Relaxed surfaces of Nb4SiC2 (Cmcm)

Miller indices refer to the conventional cell with roughly a = 3.3 Å, b = 10.5 Å, c = 11.2 Å. A slab's termination, or an adsorbate's site, needn't be the most stable one. Unless it was free, the lattice is the bulk crystal's, which may come from another functional.

A (136) slab (32 C, 64 Nb and 16 Si atoms), relaxed in r2SCAN:
112
Lattice="7.1963 0 0 -0.7679 18.148 0 0 0 26.3708" pbc="T T F"
Nb 5.203 10.896 7.482
C 4.465 2.558 7.554
Si 0.82 8.028 7.745
C -0.069 11.524 7.778
Nb 5.523 8.001 7.904
Nb 0.672 5.225 8.106
Nb 4.497 0.703 8.284
Nb 2.03 12.088 8.337
Nb 2.638 2.982 8.437
C 4.295 12.549 8.406
Si 3.838 16.328 8.388
Nb 6.328 16.096 8.528
C 0.447 3.216 8.685
Nb 6.364 13.193 8.831
C 2.48 0.852 8.863
Nb 2.906 8.974 8.869
C 5.028 9.557 9.145
Nb 5.553 3.323 9.155
Si 5.71 5.948 9.224
Si 1.368 14.44 9.232
Nb 3.182 6.038 9.255
Nb -0.008 10.12 9.516
Nb 0.435 1.21 9.725
Nb 1.673 17.011 9.708
Nb 3.906 14.264 9.803
C 2.14 10.72 9.929
C 5.396 1.307 10.121
Nb 4.27 11.243 10.223
Nb 0.598 7.133 10.315
C -0.473 17.087 10.305
C 2.725 7.673 10.565
Nb 0.976 4.148 10.726
Si 3.519 4.065 10.735
Nb 3.307 1.471 10.86
Nb 4.929 8.292 11.028
Nb 4.57 17.312 11
Nb -0.593 15.057 11.2
Nb 1.664 12.467 11.259
Si 6.359 12.474 11.267
C -0.112 8.86 11.419
C 2.383 17.543 11.647
Nb 2.017 9.414 11.651
Nb 5.563 5.242 11.787
C 4.458 15.163 11.755
C 0.484 5.778 12.043
Nb 5.85 2.263 12.068
Si 1.183 2.127 12.204
Nb 0.253 17.669 12.24
Nb 2.665 6.342 12.409
Nb 2.294 15.463 12.556
Si 4.114 10.532 12.733
Nb 4.267 13.169 12.661
Nb 6.625 10.484 12.786
C 4.825 6.948 12.869
Nb -0.242 7.475 13.131
Nb 3.28 3.338 13.24
C 2.155 13.303 13.212
C 0.116 15.658 13.159
C 5.41 3.865 13.502
Nb 3.61 0.329 13.584
Si 6.121 0.281 13.638
Nb 5.2 15.792 13.71
Nb -0.023 13.498 13.815
Nb 0.373 4.471 13.961
Nb 2.017 11.292 14.13
Si 1.856 8.686 14.167
C 2.554 5.036 14.328
Nb 4.385 8.55 14.303
Nb 4.672 5.571 14.583
C 5.009 13.798 14.615
Nb 1.022 1.399 14.72
C -0.112 11.418 14.724
C 3.151 1.953 14.952
Nb 0.607 16.495 15.112
Si 3.108 16.487 15.104
Nb 2.864 13.904 15.171
Nb 5.306 2.521 15.343
Nb 4.897 11.649 15.371
Nb -0.269 9.342 15.511
Nb 2.063 6.665 15.645
Si 6.716 6.748 15.636
C 0.314 3.141 15.806
Nb 2.441 3.68 16.056
C 2.744 11.874 16.066
Nb 5.197 17.718 16.148
C 4.839 9.506 16.249
C 0.899 0.093 16.442
Nb 2.603 9.603 16.646
Nb 5.561 14.697 16.568
Nb 0.597 11.95 16.663
Nb 3.046 0.693 16.854
Nb -0.143 4.775 17.116
Si 4.525 4.865 17.146
Si 0.903 14.521 17.139
C 5.207 1.256 17.225
Nb 4.682 7.49 17.215
Nb 0.132 1.839 17.502
C 0.558 9.962 17.507
Nb 3.104 15.768 17.54
C 2.592 7.598 17.686
Nb 3.139 12.865 17.843
Nb 0.4 7.831 17.934
Si 5.629 12.633 17.983
C 5.172 16.412 17.964
Nb 0.241 16.873 18.034
Nb 5.738 10.11 18.087
Nb 2.367 5.588 18.265
Nb 4.712 2.812 18.467
Si 2.219 2.785 18.625
C 2.34 17.437 18.593
C 5.77 8.255 18.817
Nb 4.264 18.065 18.889

A (023) slab (16 C, 32 Nb and 8 Si atoms), relaxed in r2SCAN with the first 22 atoms held:
56
Lattice="3.3006 0 0 1.6503 19.1902 0 0 0 26.5405" pbc="T T F"
Nb 1.65 9.81 11.296
C 3.301 11.227 11.651
C 3.301 1.834 11.793
Si 3.301 7.841 11.805
Nb 1.65 12.792 11.914
C 1.65 4.559 12.034
Si 3.301 17.742 12.022
C 3.301 14.356 12.176
Nb 1.65 15.773 12.531
Nb 1.65 2.64 13.011
Nb 3.301 0.104 13.119
Nb 3.301 5.329 13.421
Nb 3.301 10.553 13.724
Nb 1.65 8.017 13.831
Nb 3.301 14.074 14.312
C 1.65 15.491 14.666
C 1.65 6.098 14.809
Si 1.65 12.105 14.821
Nb 3.301 17.056 14.929
Si 3.301 2.816 15.037
C 3.301 8.823 15.049
C 1.65 18.62 15.192
Nb 1.65 15.938 7.653
Nb 3.301 18.676 7.82
Nb 3.301 1.972 7.94
Nb 3.301 5.714 8.32
C 1.65 7.05 8.517
Si 1.65 3.695 8.714
C 3.301 16.681 8.722
C 3.301 0.254 9.025
Si 1.65 13.48 8.968
C 1.65 10.062 9.107
Nb 3.301 8.486 9.158
Nb 3.301 11.461 9.476
Nb 1.65 17.538 9.982
Nb 3.301 14.986 10.14
Nb 1.65 0.998 10.458
Nb 1.65 6.269 10.681
Nb 3.301 3.743 10.796
Nb 1.65 0.882 15.491
Nb 3.301 6.913 16.048
Nb 1.65 4.397 16.15
Nb 1.65 9.616 16.399
Nb 1.65 14.827 16.763
Nb 3.301 12.346 16.856
Nb 1.65 18.448 17.343
C 1.65 0.673 17.692
Nb 3.301 2.234 17.659
Si 3.301 16.482 17.67
C 3.301 10.443 17.819
C 1.65 13.036 18.024
Si 1.65 7.043 18.12
C 1.65 3.672 18.319
Nb 3.301 5.011 18.514
Nb 3.301 8.73 18.938
Nb 1.65 11.204 18.967

A (132) slab (20 C, 40 Nb and 10 Si atoms), relaxed in r2SCAN:
70
Lattice="7.1963 0 0 -2.6547 12.0723 0 0 0 25.4137" pbc="T T F"
Nb 1.89 8.225 7.601
Si 3.519 0.575 7.754
C -0.095 8.725 7.946
Nb 1.048 0.538 7.958
C 0.496 2.48 8.14
Nb 5.578 1.901 8.372
C 4.77 3.862 8.364
Si 1.858 5.804 8.392
Nb 2.604 3.175 8.486
Nb -0.307 4.403 8.475
Nb 4.889 9.215 8.59
C 2.719 9.739 8.696
Nb 4.345 5.916 8.877
Nb 0.624 10.209 9.232
Nb -0.172 7.286 9.497
Nb 3.19 11.466 9.915
C 4.842 7.703 10.015
Si -1.499 11.414 10.093
Nb 3.255 0.913 10.465
C 5.376 1.499 10.46
Nb 0.358 2.246 10.564
C 2.551 2.961 10.598
Nb 4.691 3.546 10.617
Nb 2.629 8.31 10.585
Si -0.436 5.085 10.888
Nb 2.075 5.069 10.951
C 0.478 8.809 10.96
Nb -1.623 9.177 11.434
Nb 4.668 6.396 11.791
C 2.547 6.782 12.199
Nb 0.95 10.538 12.231
Si 3.456 10.501 12.252
C 3.139 0.565 12.628
Nb 5.309 1.283 12.707
Nb 2.408 2.609 12.748
Nb 0.384 7.319 12.707
Nb -1.64 12.03 12.665
C 0.284 2.002 12.786
Nb -0.182 4.101 13.182
Si 4.508 4.138 13.161
C 5.417 7.857 13.215
Nb 3.296 8.243 13.623
Nb 2.391 5.462 13.98
C 0.29 5.83 14.454
Nb -1.307 9.57 14.463
Si 1.204 9.554 14.525
Nb 3.064 0.321 14.85
Nb 5.335 6.329 14.829
Nb 3.273 11.093 14.797
C -1.783 11.678 14.816
Nb 0.167 1.654 14.949
C 5.243 1.068 14.953
Si 2.267 3.225 15.321
C 3.122 6.936 15.399
Nb 4.774 3.173 15.499
Nb 0.94 7.353 15.916
Nb 0.144 4.43 16.182
Nb 3.619 8.723 16.537
C 5.246 4.9 16.717
Nb 3.075 5.424 16.824
Nb 1.075 10.236 16.939
Nb -1.836 11.464 16.928
Nb 5.041 0.666 17.041
Si -1.09 8.835 17.022
C 3.194 10.777 17.049
C 2.926 0.086 17.274
Nb 2.375 2.029 17.455
C 0.863 5.914 17.468
Si -0.097 1.992 17.66
Nb -1.122 6.414 17.813

A (045) slab (28 C, 56 Nb and 14 Si atoms), relaxed in r2SCAN with the first 39 atoms held:
98
Lattice="3.3006 0 0 1.6503 34.2496 0 0 0 27.685" pbc="T T F"
Nb 1.65 11.945 11.647
Nb 3.301 24.69 11.563
Nb 1.65 33.45 11.731
Nb 1.65 1.737 11.847
C 3.301 13.481 12.047
Si 3.301 16.867 12.19
C 1.65 20.156 12.252
Nb 3.301 4.378 12.492
Nb 1.65 14.861 12.524
Nb 3.301 28.146 12.459
C 3.301 22.85 12.731
Si 1.65 26.14 12.793
C 1.65 29.526 12.937
Nb 1.65 7.02 13.137
Nb 3.301 9.556 13.253
Nb 3.301 31.061 13.337
Nb 1.65 18.316 13.42
Nb 3.301 20.852 13.536
C 1.65 32.597 13.736
Si 3.301 1.733 13.88
C 1.65 5.023 13.942
Nb 3.301 13.012 14.149
Nb 1.65 23.494 14.181
Nb 3.301 33.977 14.214
C 3.301 7.716 14.421
Si 1.65 11.006 14.483
C 1.65 14.392 14.627
Nb 3.301 26.136 14.827
Nb 1.65 28.672 14.943
Nb 3.301 15.927 15.026
Nb 1.65 3.182 15.11
Nb 3.301 5.718 15.226
C 1.65 17.463 15.426
Si 1.65 20.849 15.57
C 3.301 24.138 15.632
Nb 1.65 32.127 15.838
Nb 1.65 8.36 15.871
Nb 3.301 18.843 15.904
C 1.65 26.832 16.111
Si 1.65 2.646 7.633
Nb 3.301 4.905 7.556
C 1.65 6.272 7.802
Nb 3.301 18.12 8.149
Nb 1.65 20.6 8.422
Nb 3.301 7.717 8.54
C 1.65 9.303 8.624
C 3.301 16.207 8.92
Si 1.65 12.712 8.967
Nb 3.301 10.704 9.068
Nb 1.65 24.301 9.162
Nb 1.65 0.472 9.271
Si 3.301 22.238 9.339
C 1.65 18.776 9.355
C 3.301 25.624 9.458
Nb 3.301 3.071 9.754
Nb 1.65 5.563 9.942
Nb 3.301 14.303 10.007
Nb 1.65 16.789 10.142
Nb 1.65 27.004 10.211
C 3.301 28.584 10.298
Si 3.301 32.012 10.439
C 3.301 1.012 10.499
Nb 1.65 8.976 10.814
Nb 3.301 19.468 10.847
Nb 1.65 29.943 10.786
C 1.65 3.724 11.059
Si 3.301 7.003 11.153
C 3.301 10.413 11.189
Nb 1.65 22.154 11.428
Si 3.301 30.127 16.17
C 3.301 33.498 16.351
Nb 3.301 10.996 16.534
Nb 3.301 0.821 16.57
Nb 1.65 13.567 16.595
Nb 3.301 22.319 16.828
Nb 1.65 24.842 16.937
C 1.65 2.222 17.248
Si 1.65 5.613 17.297
C 3.301 9.02 17.337
Nb 3.301 3.54 17.523
Nb 3.301 27.538 17.504
Nb 1.65 17.041 17.573
C 1.65 11.753 17.857
Si 3.301 14.976 17.885
C 3.301 18.403 18.062
Nb 1.65 19.983 18.154
Nb 1.65 30.219 18.23
Nb 3.301 7.224 18.288
Nb 3.301 32.607 18.301
Nb 1.65 9.694 18.6
C 3.301 21.358 18.918
Nb 3.301 12.404 18.986
Si 3.301 24.73 19.025
C 1.65 28.211 18.992
Nb 1.65 22.677 19.226
C 3.301 30.829 19.44
Nb 1.65 26.39 19.922
Nb 3.301 28.859 20.187

A (112) slab (16 C, 32 Nb and 8 Si atoms), relaxed in r2SCAN:
56
Lattice="5.4771 0 0 1.9891 12.744 0 0 0 25.6577" pbc="T T F"
Si 6.587 12.084 7.539
Nb 0.84 1.172 7.565
C 6.263 7.998 7.724
C 5.236 2.743 8.188
Nb 4.25 11.5 8.51
Nb 1.756 9.563 8.577
Nb 3.516 1.639 8.92
Nb 1.669 6.625 8.873
Nb 4.559 8.107 8.945
Nb 4.805 4.643 8.967
C 1.61 0.526 9.435
Si 2.37 4.162 9.425
C 2.606 8.114 10.025
C 5.355 6.495 10.107
Nb 7.261 12.237 10.148
Nb 0.685 2.323 10.162
Si 5.515 10.294 10.298
C 4.323 1.306 10.862
Nb 3.224 9.834 11.24
Nb 6.34 7.995 11.368
Nb 2.467 0.126 11.474
Nb 3.546 6.608 11.544
Nb 3.673 3.271 11.604
Nb 6.165 5.042 11.554
C 2.613 11.734 12.119
Si 1.444 2.767 12.586
Nb 5.151 0.81 12.811
C 4.355 4.953 12.823
C 1.626 6.544 12.835
Nb 6.307 10.687 12.847
Si 4.538 8.731 13.072
C 5.358 12.507 13.538
Nb 2.436 4.89 14.114
Nb 5.294 6.456 14.104
Nb 2.308 8.226 14.053
Nb 3.514 11.372 14.184
Nb 5.119 3.503 14.29
Nb 2.758 1.664 14.418
C 1.658 10.191 14.796
Si 0.466 1.204 15.359
Nb 5.297 9.175 15.495
Nb 6.187 12.005 15.509
C 3.375 3.383 15.632
C 6.104 5.003 15.551
Si 3.612 7.336 16.232
C 4.371 10.972 16.223
Nb 1.422 3.391 16.713
Nb 1.176 6.855 16.691
Nb 2.466 9.859 16.738
Nb 4.312 4.872 16.785
Nb 4.226 1.935 17.081
Nb 3.721 12.741 17.148
C 6.223 8.755 17.47
C 5.196 3.5 17.934
Nb 5.142 10.326 18.093
Si 6.861 12.158 18.119

A (012) slab (20 C, 40 Nb and 10 Si atoms), relaxed in r2SCAN with the first 26 atoms held:
70
Lattice="3.3006 0 0 0 23.6472 0 0 0 27.7496" pbc="T T F"
Si 1.65 23.378 12.127
Nb 0 11.852 12.285
Nb 0 15.419 12.419
Nb 1.65 3.912 12.587
C 1.65 16.869 12.59
Nb 0 6.631 12.651
Nb 1.65 9.35 12.715
Nb 0 18.455 12.651
C 1.65 20.04 12.712
Nb 0 21.491 12.883
Nb 0 1.41 13.018
Si 1.65 13.531 13.175
C 0 10.305 13.82
C 1.65 7.571 13.929
Si 0 4.345 14.574
Nb 1.65 16.465 14.732
Nb 1.65 20.032 14.866
Nb 0 8.526 15.035
C 0 21.483 15.037
Nb 1.65 11.245 15.098
Nb 1.65 23.068 15.098
C 0 1.007 15.16
Nb 0 13.964 15.162
Nb 1.65 2.457 15.331
Nb 1.65 6.024 15.465
Si 0 18.145 15.623
Nb 0 6.401 7.544
C 1.65 7.761 7.559
Nb 0 2.612 7.684
C 1.65 10.857 7.8
Nb 1.65 0.109 7.915
Nb 0 9.245 8.038
Nb 0 12.193 8.088
Si 1.65 4.432 8.16
C 0 1 8.955
C 1.65 22.048 9.065
Nb 1.65 7.203 9.796
Si 0 18.691 9.838
Nb 1.65 10.763 10.04
C 0 12.245 10.147
Nb 0 22.87 10.139
Nb 0 4.72 10.24
C 0 15.334 10.176
Nb 1.65 1.965 10.281
Nb 1.65 13.808 10.372
Nb 1.65 16.782 10.402
Nb 1.65 20.425 10.55
Si 0 8.874 10.755
C 1.65 5.679 11.355
C 0 2.963 11.484
C 1.65 14.917 16.234
C 0 12.212 16.381
Si 1.65 9.022 17.098
Nb 0 21.084 17.148
Nb 0 4.098 17.282
Nb 0 1.078 17.352
Nb 0 15.966 17.373
C 1.65 2.522 17.532
Nb 1.65 13.188 17.545
Nb 1.65 18.565 17.616
C 1.65 5.634 17.71
Nb 0 7.003 17.694
Nb 0 10.8 17.899
Si 1.65 22.756 18.087
C 1.65 16.737 18.824
C 0 19.558 18.771
Si 0 12.776 19.67
Nb 1.65 20.432 19.729
Nb 1.65 14.926 19.845
Nb 0 17.654 19.857

A (011) slab (12 C, 24 Nb and 6 Si atoms), relaxed in r2SCAN with the first 18 atoms held:
42
Lattice="3.3006 0 0 0 15.2279 0 0 0 26.4423" pbc="T T F"
Nb 0 13.299 11.055
Nb 1.65 7.946 11.19
Si 0 5.916 11.3
Nb 1.65 0.579 11.452
C 0 9.265 11.818
Nb 0 3.133 12.386
Nb 1.65 10.747 12.386
C 0 12.228 12.954
Nb 1.65 5.687 13.32
Si 0 0.35 13.472
Nb 1.65 13.547 13.582
Nb 0 8.194 13.717
C 1.65 3.612 13.899
C 0 6.236 14.674
Nb 1.65 1.654 14.855
Nb 0 11.529 14.991
Si 1.65 9.498 15.1
Nb 0 4.161 15.252
Si 1.65 1.976 7.374
Nb 0 4.24 7.542
C 1.65 5.584 7.926
Nb 1.65 14.85 8.749
Nb 0 6.949 8.798
C 1.65 8.537 9.064
Nb 0 2.148 9.525
Si 1.65 11.963 9.643
Nb 0 9.855 9.693
C 0 0.013 10.029
Nb 1.65 4.608 9.962
C 1.65 2.656 10.887
C 1.65 12.831 15.651
Nb 0 14.373 16.044
Nb 1.65 6.787 16.134
C 1.65 0.455 16.876
Nb 0 9.369 17.156
Nb 0 1.738 17.29
Si 1.65 3.816 17.32
Nb 1.65 11.734 17.492
C 0 7.287 17.688
Nb 0 5.369 18.395
C 1.65 9.84 18.427
Nb 1.65 7.799 18.947

A (012) slab (20 C, 40 Nb and 10 Si atoms), relaxed in r2SCAN with the first 28 atoms held:
70
Lattice="3.3006 0 0 0 23.6472 0 0 0 27.5406" pbc="T T F"
C 0 19.532 11.53
C 1.65 16.798 11.64
Si 0 13.572 12.285
Nb 1.65 2.046 12.442
Nb 1.65 5.612 12.577
C 0 7.063 12.747
Nb 0 17.753 12.745
Nb 1.65 8.648 12.809
Nb 1.65 20.472 12.809
C 0 10.234 12.87
Nb 0 23.191 12.873
Nb 1.65 11.684 13.041
Nb 1.65 15.251 13.175
Si 0 3.725 13.333
C 1.65 0.499 13.978
C 0 21.412 14.087
Si 1.65 18.186 14.732
Nb 0 6.659 14.889
Nb 0 10.226 15.024
C 1.65 11.677 15.195
Nb 1.65 22.367 15.192
Nb 0 1.439 15.256
Nb 1.65 4.157 15.32
Nb 0 13.262 15.256
C 1.65 14.848 15.317
Nb 0 16.298 15.488
Nb 0 19.865 15.623
Si 1.65 8.338 15.78
Si 0 4.307 7.598
Nb 1.65 20.151 7.704
C 0 21.503 7.729
Nb 1.65 16.406 7.79
C 0 0.908 7.976
Nb 1.65 2.351 8.14
Nb 0 13.936 8.064
Nb 1.65 23.008 8.213
Si 0 18.193 8.363
Nb 1.65 5.92 8.471
C 1.65 14.835 9.103
C 0 12.236 9.222
Si 1.65 8.909 9.767
Nb 0 21.031 9.969
Nb 0 0.941 10.193
C 1.65 2.439 10.262
Nb 1.65 13.064 10.297
Nb 0 4.011 10.389
Nb 0 15.827 10.413
Nb 1.65 18.56 10.406
C 1.65 5.594 10.469
Nb 0 7.127 10.601
Nb 0 10.612 10.687
Si 1.65 22.705 10.919
C 0 5.106 16.438
C 1.65 2.427 16.56
Si 0 22.716 17.244
Nb 1.65 11.313 17.304
Nb 1.65 17.889 17.438
Nb 1.65 14.897 17.505
Nb 1.65 6.176 17.572
Nb 0 3.338 17.656
Nb 0 8.774 17.726
C 0 16.33 17.693
Nb 1.65 0.845 17.849
C 0 19.4 17.875
Nb 1.65 20.752 17.888
Si 0 12.956 18.278
C 1.65 9.795 18.871
C 0 6.926 19.024
Nb 0 10.605 19.881
Nb 1.65 7.925 19.954
